Relaxed structures: I41/a CaWO4(112) on Fd-3m Si(111)

1 cell of CaWO4(112) on 4 of Si(111), with [11-1] along [1-21]; the film is strained by +4.0% and −1.2% in the plane and −0.7% along its normal. The learned potential PET-MAD placed the film on the substrate, for up to three pairs of terminations. DFT then relaxed up to 6 Å on each side of the interface, with the rest of the substrate held and the rest of the film rigid, and the same atoms of each slab alone.

The interface (12 Ca, 4 H, 48 O, 64 Si and 12 W atoms), relaxed in r2SCAN+rVV10:
140
Lattice="0 6.6516 0 -7.6806 0 0 0 0 57.6" pbc="T T F"
H -7.669 0.006 6.635
H -3.829 0.006 6.635
H -5.749 3.332 6.635
H -1.909 3.332 6.635
Si -7.672 0.004 8.128
Si -3.832 0.004 8.128
Si -5.752 3.33 8.128
Si -1.912 3.33 8.128
Si -5.753 1.111 8.884
Si -1.913 1.111 8.884
Si -7.673 4.437 8.884
Si -3.833 4.437 8.884
Si -5.751 1.112 11.234
Si -1.911 1.112 11.234
Si -7.671 4.438 11.234
Si -3.831 4.438 11.234
Si -7.671 2.22 12.013
Si -3.831 2.22 12.013
Si -5.751 5.546 12.013
Si -1.911 5.546 12.013
Si -3.84 2.217 14.36
Si 0 2.217 14.36
Si -5.76 5.543 14.36
Si -1.92 5.543 14.36
Si -3.84 0 15.144
Si 0 0 15.144
Si -5.76 3.326 15.144
Si -1.92 3.326 15.144
Si -3.84 0 17.495
Si 0 0 17.495
Si -5.76 3.326 17.495
Si -1.92 3.326 17.495
Si -5.76 1.109 18.279
Si -1.92 1.109 18.279
Si -3.84 4.434 18.279
Si 0 4.434 18.279
Si -5.76 1.109 20.631
Si -1.92 1.109 20.631
Si -3.84 4.434 20.631
Si 0 4.434 20.631
Si -3.84 2.217 21.415
Si 0 2.217 21.415
Si -5.76 5.543 21.415
Si -1.92 5.543 21.415
Si -3.84 2.217 23.767
Si 0 2.217 23.767
Si -5.76 5.543 23.767
Si -1.92 5.543 23.767
Si -3.84 0 24.55
Si 0 0 24.55
Si -5.76 3.326 24.55
Si -1.92 3.326 24.55
Si -3.804 0.009 26.926
Si -0.011 0.017 26.902
Si -5.774 3.34 26.892
Si -1.955 3.32 26.902
Si -5.751 1.116 27.642
Si -0.036 4.438 27.639
Si -3.867 4.44 27.712
Si -1.889 1.136 27.781
Si -5.647 1.156 29.984
Si -0.159 4.478 29.977
Si -3.83 4.373 30.073
Si -1.915 1.1 30.18
Si -5.836 5.536 30.558
Si -7.564 2.275 30.746
Si -3.825 2.197 31.037
Si -2.009 5.542 31.013
O -6.067 5.578 32.29
O -7.152 2.552 32.495
O -0.696 0.35 33.624
W -0.479 2.051 33.945
O -2.046 2.892 33.905
Ca -4.182 2.035 34.017
Ca -2.175 5.238 33.975
W -6.067 5.353 34.046
O -4.629 4.311 34.245
O -7.611 4.571 34.581
O -5.653 0.32 34.685
O -2.737 0.621 35.316
O -7.489 2.128 35.616
O -2.74 4.652 36.266
O -4.549 2.433 36.393
O -5.794 4.998 36.643
Ca -6.182 0.709 37.006
Ca -0.402 3.969 36.983
W -4.271 4.073 37.002
W -2.378 0.574 37.051
O -0.837 6.317 37.226
O -1.998 2.21 37.652
O -3.89 6.622 37.847
O -6.561 2.674 38.305
O -3.983 3.973 38.765
O -6.686 6.599 39.253
O -0.776 4.386 39.388
O -1.958 0.346 39.814
W -6.225 2.641 40.069
Ca -2.395 2.672 40.06
Ca -4.308 5.979 40.08
W -0.481 6.008 40.069
O -4.745 1.657 40.334
O -5.925 4.264 40.746
O -0.02 2.064 40.897
O -2.721 4.675 41.372
O -0.143 5.974 41.832
O -2.845 1.948 42.321
O -4.616 6.387 42.455
O -5.798 2.347 42.881
Ca -0.468 1.329 43.147
W -4.321 1.357 43.136
W -2.385 4.642 43.136
Ca -6.236 4.673 43.127
O -0.905 3.658 43.401
O -2.084 6.265 43.813
O -3.86 4.065 43.964
O -6.561 0.024 44.439
O -3.983 1.323 44.899
O -6.691 3.99 45.405
O -0.8 1.73 45.524
O -1.974 4.311 46.001
Ca -2.458 0.016 46.212
W -0.481 3.345 46.212
W -6.28 6.59 46.198
Ca -4.303 3.308 46.254
O -4.789 5.643 46.473
O -5.907 1.549 46.866
O -0.122 6.04 46.976
O -2.711 1.995 47.521
O -0.088 3.304 47.959
O -2.904 5.961 48.509
O -4.841 3.706 48.598
Ca -0.735 5.373 49.116
O -6.022 6.235 49.09
Ca -6.197 1.86 49.164
W -2.425 1.928 49.305
W -4.447 5.327 49.284
O -0.918 0.982 49.685
O -2.054 3.558 49.873
O -3.952 1.38 50.041
O -4.256 5.094 50.965

The strained slab of I41/a CaWO4(112) alone (12 Ca, 48 O and 12 W atoms), relaxed in r2SCAN+rVV10:
72
Lattice="0 6.6516 0 -7.6806 0 0 0 0 32" pbc="T T F"
O -6.318 5.538 6.664
O -6.643 2.632 7.578
O -0.831 0.434 7.737
O -1.975 3.017 7.926
W -0.478 2.062 8.316
W -6.142 5.32 8.349
Ca -4.389 2.136 8.445
Ca -2.17 5.278 8.484
O -4.566 4.411 8.55
O -5.747 0.298 9.015
O -0.013 4.697 9.12
O -2.805 0.7 9.647
O -0.2 1.997 10.099
O -2.771 4.633 10.636
O -4.665 2.452 10.74
O -5.794 5.014 11.12
Ca -6.28 0.695 11.362
W -2.423 0.655 11.398
Ca -0.448 3.988 11.401
W -4.299 4.07 11.402
O -0.926 6.349 11.63
O -2.118 2.276 12.079
O -3.894 0.004 12.204
O -6.601 2.679 12.703
O -4.024 3.978 13.163
O -6.726 6.604 13.652
O -0.816 4.391 13.786
O -1.998 0.351 14.212
W -6.265 2.646 14.467
Ca -2.436 2.677 14.459
Ca -4.348 5.985 14.478
W -0.521 6.013 14.468
O -4.786 1.662 14.732
O -5.965 4.269 15.144
O -0.06 2.069 15.295
O -2.761 4.68 15.77
O -0.183 5.979 16.23
O -2.886 1.954 16.719
O -4.657 6.392 16.853
O -5.839 2.352 17.28
Ca -0.508 1.334 17.545
W -4.362 1.362 17.535
W -2.425 4.647 17.535
Ca -6.276 4.678 17.526
O -0.945 3.663 17.799
O -2.125 6.27 18.211
O -3.901 4.07 18.362
O -6.601 0.03 18.838
O -4.024 1.328 19.298
O -6.732 3.996 19.804
O -0.84 1.736 19.922
O -2.015 4.316 20.399
Ca -2.498 0.021 20.61
W -0.522 3.35 20.61
W -6.321 6.595 20.596
Ca -4.343 3.313 20.653
O -4.83 5.648 20.872
O -5.947 1.554 21.265
O -0.163 6.045 21.374
O -2.752 2 21.919
O -0.128 3.309 22.357
O -2.944 5.966 22.907
O -4.882 3.711 22.997
Ca -0.775 5.379 23.514
O -6.063 6.24 23.488
Ca -6.238 1.865 23.562
W -2.466 1.933 23.703
W -4.488 5.332 23.682
O -0.958 0.987 24.083
O -2.094 3.563 24.271
O -3.992 1.385 24.439
O -4.296 5.099 25.363
